Relaxed structures: Pm-3m LaPd3(110) on Pnma LaYO3(100)

2 cells of LaPd3(110) on 1 of LaYO3(100), with [1-10] along [001]; the film is strained by +1.4% and −0.8% in the plane and −0.1% along its normal. The learned potential PET-MAD placed the film on the substrate, for up to three pairs of terminations. DFT then relaxed up to 6 Å on each side of the interface, with the rest of the substrate held and the rest of the film rigid, and the same atoms of each slab alone.

The interface (20 La, 36 O, 24 Pd and 12 Y atoms), relaxed in r2SCAN+rVV10:
92
Lattice="5.8676 0 0 0 8.4871 0 0 0 43.2" pbc="T T F"
O 5.118 0.135 6.979
O 5.119 4.106 6.982
O 2.282 2.12 7.447
La 5.817 6.365 7.63
Y 3.102 0.098 7.84
Y 3.101 4.144 7.842
La 0.062 2.122 7.934
O 3.574 6.364 8.051
O 1.266 4.877 9.004
O 1.265 7.856 9
O 4.008 0.545 9.713
O 4.009 3.692 9.712
O 0.772 2.121 10.391
La 2.799 6.365 10.476
Y 0.029 0.01 10.795
Y 0.031 4.232 10.795
O 5.147 6.366 11.095
La 3.021 2.121 11.156
O 1.808 4.83 11.999
O 1.808 7.901 11.999
O 4.741 0.587 12.68
O 4.741 3.657 12.68
O 2.17 2.122 13.494
La 0.093 6.365 13.556
Y 2.934 0 13.858
Y 2.934 4.244 13.858
La 5.774 2.122 14.16
O 3.697 6.365 14.222
O 1.126 4.83 15.036
O 1.126 7.901 15.036
O 4.06 0.587 15.717
O 4.06 3.657 15.717
O 0.764 2.122 16.531
La 2.841 6.365 16.593
Y 0 0 16.895
Y 0 4.244 16.895
La 3.027 2.122 17.197
O 5.104 6.365 17.259
O 1.808 4.83 18.073
O 1.808 7.901 18.073
O 4.741 0.587 18.754
O 4.741 3.657 18.754
O 2.211 2.122 19.669
La 0.08 6.365 19.705
Y 2.943 4.249 19.907
Y 2.943 8.481 19.907
La 5.749 2.122 20.269
O 3.667 6.365 20.263
O 1.153 4.807 21.16
O 1.153 7.923 21.16
O 4.186 0.563 21.717
O 4.186 3.68 21.717
O 0.643 2.121 22.614
La 2.862 6.365 22.599
La 2.925 2.121 22.965
O 5.18 6.365 23.026
Y 0.046 4.261 23.063
Y 0.046 8.469 23.062
O 2.119 4.448 23.887
O 2.118 8.281 23.887
Pd 4.858 2.121 25.22
Pd 4.809 6.365 25.177
La 2.653 4.321 26.11
La 2.653 8.409 26.109
Pd 5.666 4.271 26.516
Pd 5.667 8.46 26.517
Pd 1.208 2.122 27.738
Pd 4.052 2.122 27.811
Pd 1.221 6.365 27.801
Pd 4.099 6.365 27.799
Pd 2.639 0.005 29.215
Pd 2.639 4.238 29.215
La 5.577 0.013 29.321
La 5.577 4.231 29.321
Pd 1.188 2.121 30.735
Pd 4.122 2.121 30.735
Pd 1.188 6.365 30.735
Pd 4.122 6.365 30.735
La 2.658 4.242 32.172
La 2.658 8.486 32.172
Pd 5.568 0 32.265
Pd 5.568 4.244 32.265
Pd 1.123 2.123 33.605
Pd 1.123 6.367 33.605
Pd 4.169 2.122 33.732
Pd 4.169 6.365 33.732
Pd 2.756 4.242 34.972
Pd 2.756 8.485 34.972
La 5.624 0.001 35.329
La 5.624 4.245 35.329
Pd 1.739 2.118 36.222
Pd 1.739 6.361 36.222

The strained slab of Pm-3m LaPd3(110) alone (8 La and 24 Pd atoms), relaxed in r2SCAN+rVV10:
32
Lattice="5.8676 0 0 0 8.4871 0 0 0 25.6" pbc="T T F"
Pd 4.536 2.123 7.312
Pd 4.683 6.364 7.376
La 2.659 0.009 8.239
La 2.663 4.254 8.237
Pd 5.669 0.043 8.569
Pd 5.674 4.2 8.568
Pd 1.229 2.124 9.84
Pd 1.188 6.368 9.784
Pd 4.071 2.125 9.936
Pd 4.041 6.369 9.942
Pd 2.622 4.252 11.269
Pd 2.623 8.484 11.27
La 5.574 -0.001 11.391
La 5.573 4.248 11.39
Pd 1.174 2.124 12.813
Pd 4.108 2.124 12.813
Pd 1.174 6.367 12.813
Pd 4.108 6.367 12.813
La 2.644 0.001 14.25
Pd 5.555 0.002 14.344
La 2.644 4.245 14.25
Pd 5.555 4.246 14.344
Pd 1.109 2.125 15.684
Pd 1.109 6.369 15.684
Pd 4.155 2.124 15.81
Pd 4.155 6.368 15.81
Pd 2.742 0.001 17.05
Pd 2.742 4.244 17.05
La 5.61 0.003 17.407
La 5.61 4.247 17.407
Pd 1.725 2.12 18.3
Pd 1.725 6.364 18.3

The interface (20 La, 36 O, 24 Pd and 12 Y atoms), relaxed in r2SCAN+rVV10:
92
Lattice="5.8676 0 0 0 8.4871 0 0 0 43.2" pbc="T T F"
O 5.118 0.135 7.403
O 5.119 4.106 7.405
O 2.282 2.12 7.87
La 5.817 6.365 8.054
Y 3.102 0.098 8.264
Y 3.101 4.144 8.265
La 0.062 2.122 8.357
O 3.574 6.364 8.475
O 1.266 4.877 9.427
O 1.265 7.856 9.424
O 4.008 0.545 10.136
O 4.009 3.692 10.136
O 0.772 2.121 10.814
La 2.799 6.365 10.9
Y 0.029 0.01 11.218
Y 0.031 4.232 11.219
O 5.147 6.366 11.519
La 3.021 2.121 11.579
O 1.808 4.83 12.422
O 1.808 7.901 12.422
O 4.741 0.587 13.103
O 4.741 3.657 13.103
O 2.17 2.122 13.918
La 0.093 6.365 13.979
Y 2.934 0 14.281
Y 2.934 4.244 14.281
La 5.774 2.122 14.584
O 3.697 6.365 14.645
O 1.126 4.83 15.46
O 1.126 7.901 15.46
O 4.06 0.587 16.14
O 4.06 3.657 16.14
O 0.764 2.122 16.955
La 2.841 6.365 17.017
Y 0 0 17.319
Y 0 4.244 17.319
La 3.027 2.122 17.621
O 5.104 6.365 17.683
O 1.808 4.83 18.497
O 1.808 7.901 18.497
O 4.741 0.587 19.178
O 4.741 3.657 19.178
O 2.222 2.123 20.122
La 0.083 6.367 20.128
Y 2.948 4.256 20.326
Y 2.948 8.477 20.326
O 3.674 6.367 20.639
La 5.75 2.123 20.7
O 1.158 4.809 21.601
O 1.158 7.926 21.602
O 4.206 0.542 22.139
O 4.207 3.705 22.139
O 0.628 2.124 23.035
La 2.861 6.368 22.993
La 2.925 2.124 23.321
Y 0.064 4.278 23.519
O 5.125 6.368 23.494
Y 0.065 8.459 23.519
O 2.139 4.508 24.354
O 2.141 8.231 24.354
Pd 4.519 2.132 25.745
Pd 1.301 6.378 25.684
Pd 4.55 6.375 25.672
Pd 1.262 2.132 25.796
La 2.866 4.306 26.736
La 2.865 8.447 26.739
Pd 5.809 4.292 26.994
Pd 5.807 8.461 26.993
Pd 4.322 6.378 28.42
Pd 1.462 2.135 28.489
Pd 4.313 2.135 28.482
Pd 1.439 6.377 28.471
Pd 2.882 0.003 29.871
La 5.81 0.018 29.886
Pd 2.882 4.267 29.871
La 5.81 4.251 29.886
Pd 1.41 2.136 31.35
Pd 4.357 2.134 31.354
Pd 1.41 6.379 31.35
Pd 4.357 6.378 31.354
La 2.881 0.013 32.784
La 2.881 4.256 32.784
Pd 5.815 0.012 32.905
Pd 5.815 4.255 32.905
Pd 1.372 2.133 34.378
Pd 4.392 2.136 34.382
Pd 1.372 6.377 34.378
Pd 4.392 6.379 34.382
Pd 2.883 0.01 35.577
Pd 2.883 4.254 35.577
La 5.818 0.017 35.8
La 5.818 4.261 35.8

The strained slab of Pm-3m LaPd3(110) alone (8 La and 24 Pd atoms), relaxed in r2SCAN+rVV10:
32
Lattice="5.8676 0 0 0 8.4871 0 0 0 24" pbc="T T F"
Pd 1.351 2.14 6.952
Pd 4.478 2.14 6.952
Pd 1.352 6.383 6.953
Pd 4.478 6.383 6.952
La 2.916 0.018 8.049
La 2.915 4.262 8.052
Pd 5.849 0.018 8.212
Pd 5.849 4.261 8.212
Pd 1.473 2.141 9.695
Pd 4.362 2.14 9.695
Pd 1.473 6.385 9.695
Pd 4.362 6.384 9.695
Pd 2.918 0.019 11.105
La 5.851 0.019 11.109
Pd 2.918 4.263 11.106
La 5.851 4.263 11.109
Pd 1.446 2.142 12.579
Pd 4.393 2.141 12.583
Pd 1.446 6.386 12.579
Pd 4.393 6.384 12.583
La 2.917 0.019 14.013
La 2.917 4.263 14.013
Pd 5.851 0.019 14.134
Pd 5.851 4.262 14.134
Pd 1.408 2.14 15.607
Pd 4.428 2.143 15.611
Pd 1.408 6.384 15.607
Pd 4.428 6.386 15.611
Pd 2.919 0.017 16.806
Pd 2.919 4.261 16.806
La 5.854 0.024 17.029
La 5.854 4.267 17.029

The interface (20 La, 36 O, 24 Pd and 12 Y atoms), relaxed in r2SCAN+rVV10:
92
Lattice="5.8676 0 0 0 8.4871 0 0 0 43.2" pbc="T T F"
O 5.118 0.135 7.039
O 5.119 4.106 7.042
O 2.282 2.12 7.507
La 5.817 6.365 7.69
Y 3.102 0.098 7.9
Y 3.101 4.144 7.902
La 0.062 2.122 7.994
O 3.574 6.364 8.111
O 1.266 4.877 9.063
O 1.265 7.856 9.06
O 4.008 0.545 9.773
O 4.009 3.692 9.772
O 0.772 2.121 10.451
La 2.799 6.365 10.536
Y 0.029 0.01 10.855
Y 0.031 4.232 10.855
La 3.021 2.121 11.215
O 5.147 6.366 11.156
O 1.808 4.83 12.059
O 1.808 7.901 12.059
O 4.741 0.587 12.74
O 4.741 3.657 12.74
O 2.17 2.122 13.554
La 0.093 6.365 13.616
Y 2.934 0 13.918
Y 2.934 4.244 13.918
La 5.774 2.122 14.22
O 3.697 6.365 14.282
O 1.126 4.83 15.096
O 1.126 7.901 15.096
O 4.06 0.587 15.777
O 4.06 3.657 15.777
O 0.764 2.122 16.591
La 2.841 6.365 16.653
Y 0 0 16.955
Y 0 4.244 16.955
La 3.027 2.122 17.257
O 5.104 6.365 17.319
O 1.808 4.83 18.133
O 1.808 7.901 18.133
O 4.741 0.587 18.814
O 4.741 3.657 18.814
O 2.198 2.122 19.696
La 0.069 6.366 19.754
Y 2.935 0.005 19.965
Y 2.936 4.24 19.965
La 5.752 2.122 20.33
O 3.641 6.366 20.307
O 1.123 4.778 21.175
O 1.122 7.954 21.174
O 4.15 0.596 21.815
O 4.149 3.65 21.816
O 0.664 2.122 22.684
La 2.917 6.365 22.654
O 5.164 6.366 22.99
La 2.9 2.123 23.116
Y 0.045 4.312 23.065
Y 0.045 8.419 23.065
O 2.121 4.463 23.898
O 2.121 8.268 23.897
Pd 5.126 0.006 26.213
Pd 5.127 4.249 26.215
La 2.191 4.328 26.2
La 2.189 8.41 26.199
Pd 0.731 2.127 27.539
Pd 3.657 2.127 27.475
Pd 0.698 6.372 27.614
Pd 3.679 6.371 27.609
Pd 2.186 0.023 29.109
La 5.119 0.03 29.147
Pd 2.187 4.234 29.11
La 5.119 4.226 29.148
Pd 3.639 2.128 30.541
Pd 3.644 6.373 30.547
Pd 0.725 2.129 30.551
Pd 0.721 6.372 30.551
Pd 5.115 0.008 32.032
Pd 5.115 4.252 32.032
La 2.182 0.007 32.083
La 2.182 4.25 32.083
Pd 0.673 2.129 33.434
Pd 3.696 2.13 33.431
Pd 0.673 6.373 33.434
Pd 3.696 6.374 33.431
Pd 2.181 0.007 34.955
Pd 2.181 4.25 34.955
La 5.114 0.005 35.139
La 5.114 4.248 35.139
Pd 0.801 2.126 36.181
Pd 3.552 2.127 36.174
Pd 0.801 6.369 36.181
Pd 3.552 6.37 36.174

The strained slab of Pm-3m LaPd3(110) alone (8 La and 24 Pd atoms), relaxed in r2SCAN+rVV10:
32
Lattice="5.8676 0 0 0 8.4871 0 0 0 24" pbc="T T F"
La 2.142 0.012 7.025
La 2.143 4.256 7.025
Pd 5.076 0.01 7.176
Pd 5.076 4.254 7.176
Pd 0.694 2.133 8.388
Pd 3.592 2.133 8.387
Pd 0.694 6.377 8.388
Pd 3.592 6.376 8.388
Pd 2.142 0.011 9.882
Pd 2.143 4.254 9.882
La 5.076 0.011 10.008
La 5.076 4.255 10.008
Pd 0.691 2.133 11.39
Pd 3.592 2.133 11.389
Pd 0.691 6.377 11.39
Pd 3.592 6.377 11.388
La 2.142 0.011 12.926
Pd 5.075 0.012 12.874
La 2.142 4.255 12.926
Pd 5.075 4.256 12.874
Pd 0.633 2.134 14.276
Pd 3.656 2.135 14.273
Pd 0.633 6.377 14.276
Pd 3.656 6.378 14.273
Pd 2.141 0.011 15.797
Pd 2.141 4.255 15.797
La 5.074 0.009 15.981
La 5.074 4.253 15.981
Pd 0.761 2.13 17.023
Pd 3.512 2.131 17.017
Pd 0.761 6.374 17.023
Pd 3.512 6.375 17.017
